Relaxed structures from a DFT study of the gas-phase oxidative addition Mo(C6H6)(CO)2 + NH3 → MoH(C6H6)(NH2)(CO)2

They can include metastable forms and fragments. Learned potentials proposed many of the starting structures.

A free molecule (8 C, 6 H, 1 Mo and 2 O atoms, singlet), relaxed in ωB97X-D3(BJ):
17
pbc="F F F"
Mo 0.709 -0.306 0.543
C -0.126 0.461 -1.347
H 0.326 0.41 -2.338
C 0.061 1.621 -0.526
H 0.695 2.437 -0.875
C -0.468 1.654 0.776
H -0.26 2.504 1.429
C -1.295 0.571 1.246
H -1.714 0.602 2.254
C -1.574 -0.519 0.403
H -2.193 -1.342 0.765
C -0.945 -0.611 -0.881
H -1.117 -1.48 -1.517
C 2.513 -0.194 -0.283
O 3.506 -0.095 -0.859
C 0.92 -2.28 0.622
O 0.961 -3.432 0.589

A free molecule (8 C, 9 H, 1 Mo, 1 N and 2 O atoms, singlet), relaxed in ωB97X-D3(BJ):
21
pbc="F F F"
Mo -0.027 0.046 -0.558
C -1.667 0.739 1.013
H -2.607 1.238 0.771
C -1.588 -0.671 0.931
H -2.479 -1.256 0.706
C -0.363 -1.329 1.312
H -0.312 -2.417 1.36
C 0.754 -0.55 1.629
H 1.704 -1.045 1.832
C 0.743 0.858 1.462
H 1.648 1.441 1.63
C -0.503 1.507 1.179
H -0.555 2.596 1.124
C 0.54 1.442 -1.863
O 0.857 2.252 -2.609
C -0.51 -1.259 -1.99
O -0.807 -2.014 -2.798
H -1.367 0.663 -1.415
N 1.934 -0.703 -0.913
H 2.006 -1.506 -1.525
H 2.599 -0.031 -1.278

The reactants' complex (8 C, 9 H, 1 Mo, 1 N and 2 O atoms, singlet), relaxed in ωB97X-D3(BJ):
21
pbc="F F F"
Mo 0.38 -0.312 0.036
C -0.642 0.36 -1.834
H -0.219 0.37 -2.841
C -0.529 1.532 -1.008
H -0.044 2.433 -1.385
C -1.058 1.485 0.304
H -0.938 2.355 0.957
C -1.695 0.326 0.811
H -2.101 0.306 1.823
C -1.796 -0.827 -0.041
H -2.263 -1.737 0.34
C -1.359 -0.778 -1.388
H -1.468 -1.649 -2.035
C 1.919 -0.775 -1.108
O 2.768 -1.06 -1.842
C 0.656 -2.088 0.849
O 0.752 -3.157 1.283
N 1.741 0.688 1.584
H 1.269 0.824 2.471
H 2.556 0.112 1.758
H 2.071 1.592 1.265
